Relaxed structures: LaScOS2

In LaScOS2, every La atom was replaced by Y, Pr, Nd or Bi. Each began in the structure of LaScOS2, and the atoms and the lattice relaxed within its symmetry.

LaScOS2 (P4/nmm), relaxed in PBEsol (VASP):
{"group": "P4/nmm", "origin": 2, "cell": {"a": 3.852, "c": 13.222}, "sites": [["La", "2c", 0.25, 0.25, 0.9015], ["O", "2a", 0.25, 0.75, 0], ["S", "2c", 0.25, 0.25, 0.2134], ["S", "2c", 0.25, 0.25, 0.5906], ["Sc", "2c", 0.25, 0.25, 0.3893]]}

LaScOS2 (P4/nmm), relaxed in MS0 (VASP):
{"group": "P4/nmm", "origin": 2, "cell": {"a": 3.9, "c": 13.489}, "sites": [["La", "2c", 0.25, 0.25, 0.9043], ["O", "2a", 0.25, 0.75, 0], ["S", "2c", 0.25, 0.25, 0.214], ["S", "2c", 0.25, 0.25, 0.5873], ["Sc", "2c", 0.25, 0.25, 0.3882]]}

LaScOS2 (P4/nmm), relaxed in vdW-DF-cx (SIESTA):
{"group": "P4/nmm", "origin": 2, "cell": {"a": 3.868, "c": 13.203}, "sites": [["La", "2c", 0.25, 0.25, 0.9009], ["O", "2a", 0.25, 0.75, 0], ["S", "2c", 0.25, 0.25, 0.2133], ["S", "2c", 0.25, 0.25, 0.5914], ["Sc", "2c", 0.25, 0.25, 0.3898]]}

YScOS2 (P4/nmm), relaxed in r2SCAN (VASP):
{"group": "P4/nmm", "origin": 2, "cell": {"a": 3.767, "c": 13.227}, "sites": [["O", "2a", 0.25, 0.75, 0], ["S", "2c", 0.25, 0.25, 0.2051], ["S", "2c", 0.25, 0.25, 0.59], ["Sc", "2c", 0.25, 0.25, 0.3821], ["Y", "2c", 0.25, 0.25, 0.9123]]}

YScOS2 (P4/nmm), relaxed in MS0 (VASP):
{"group": "P4/nmm", "origin": 2, "cell": {"a": 3.771, "c": 13.316}, "sites": [["O", "2a", 0.25, 0.75, 0], ["S", "2c", 0.25, 0.25, 0.2048], ["S", "2c", 0.25, 0.25, 0.5882], ["Sc", "2c", 0.25, 0.25, 0.3818], ["Y", "2c", 0.25, 0.25, 0.9132]]}

NdScOS2 (P4/nmm), spin-polarized, relaxed in r2SCAN (VASP):
{"group": "P4/nmm", "origin": 2, "cell": {"a": 3.816, "c": 13.27}, "sites": [["Nd", "2c", 0.25, 0.25, 0.9042], ["O", "2a", 0.25, 0.75, 0], ["S", "2c", 0.25, 0.25, 0.209], ["S", "2c", 0.25, 0.25, 0.5902], ["Sc", "2c", 0.25, 0.25, 0.3871]]}

BiScOS2 (P4/nmm), relaxed in PBEsol (VASP):
{"group": "P4/nmm", "origin": 2, "cell": {"a": 3.778, "c": 13.158}, "sites": [["Bi", "2c", 0.25, 0.25, 0.9005], ["O", "2a", 0.25, 0.75, 0], ["S", "2c", 0.25, 0.25, 0.2095], ["S", "2c", 0.25, 0.25, 0.5902], ["Sc", "2c", 0.25, 0.25, 0.3868]]}

BiScOS2 (P4/nmm), relaxed in r2SCAN (VASP):
{"group": "P4/nmm", "origin": 2, "cell": {"a": 3.814, "c": 13.311}, "sites": [["Bi", "2c", 0.25, 0.25, 0.9025], ["O", "2a", 0.25, 0.75, 0], ["S", "2c", 0.25, 0.25, 0.2095], ["S", "2c", 0.25, 0.25, 0.5892], ["Sc", "2c", 0.25, 0.25, 0.3853]]}

BiScOS2 (P4/nmm), relaxed in MS0 (VASP):
{"group": "P4/nmm", "origin": 2, "cell": {"a": 3.813, "c": 13.406}, "sites": [["Bi", "2c", 0.25, 0.25, 0.9028], ["O", "2a", 0.25, 0.75, 0], ["S", "2c", 0.25, 0.25, 0.2094], ["S", "2c", 0.25, 0.25, 0.5873], ["Sc", "2c", 0.25, 0.25, 0.3853]]}

BiScOS2 (P4/nmm), relaxed in vdW-DF-cx (SIESTA):
{"group": "P4/nmm", "origin": 2, "cell": {"a": 3.806, "c": 13.155}, "sites": [["Bi", "2c", 0.25, 0.25, 0.8986], ["O", "2a", 0.25, 0.75, 0], ["S", "2c", 0.25, 0.25, 0.2104], ["S", "2c", 0.25, 0.25, 0.5911], ["Sc", "2c", 0.25, 0.25, 0.3881]]}

YScOS2 (P4/nmm), held on the lattice of LaScOS2, relaxed in PBEsol (VASP):
{"group": "P4/nmm", "origin": 2, "cell": {"a": 3.851, "c": 13.216}, "sites": [["O", "2a", 0.25, 0.75, 0], ["S", "2c", 0.25, 0.25, 0.2048], ["S", "2c", 0.25, 0.25, 0.5893], ["Sc", "2c", 0.25, 0.25, 0.3829], ["Y", "2c", 0.25, 0.25, 0.915]]}

YScOS2 (P4/nmm), held on the lattice of LaScOS2, relaxed in r2SCAN (VASP):
{"group": "P4/nmm", "origin": 2, "cell": {"a": 3.899, "c": 13.398}, "sites": [["O", "2a", 0.25, 0.75, 0], ["S", "2c", 0.25, 0.25, 0.2055], ["S", "2c", 0.25, 0.25, 0.5887], ["Sc", "2c", 0.25, 0.25, 0.3823], ["Y", "2c", 0.25, 0.25, 0.9163]]}

YScOS2 (P4/nmm), held on the lattice of LaScOS2, relaxed in MS0 (VASP):
{"group": "P4/nmm", "origin": 2, "cell": {"a": 3.9, "c": 13.487}, "sites": [["O", "2a", 0.25, 0.75, 0], ["S", "2c", 0.25, 0.25, 0.2054], ["S", "2c", 0.25, 0.25, 0.587], ["Sc", "2c", 0.25, 0.25, 0.3824], ["Y", "2c", 0.25, 0.25, 0.9169]]}
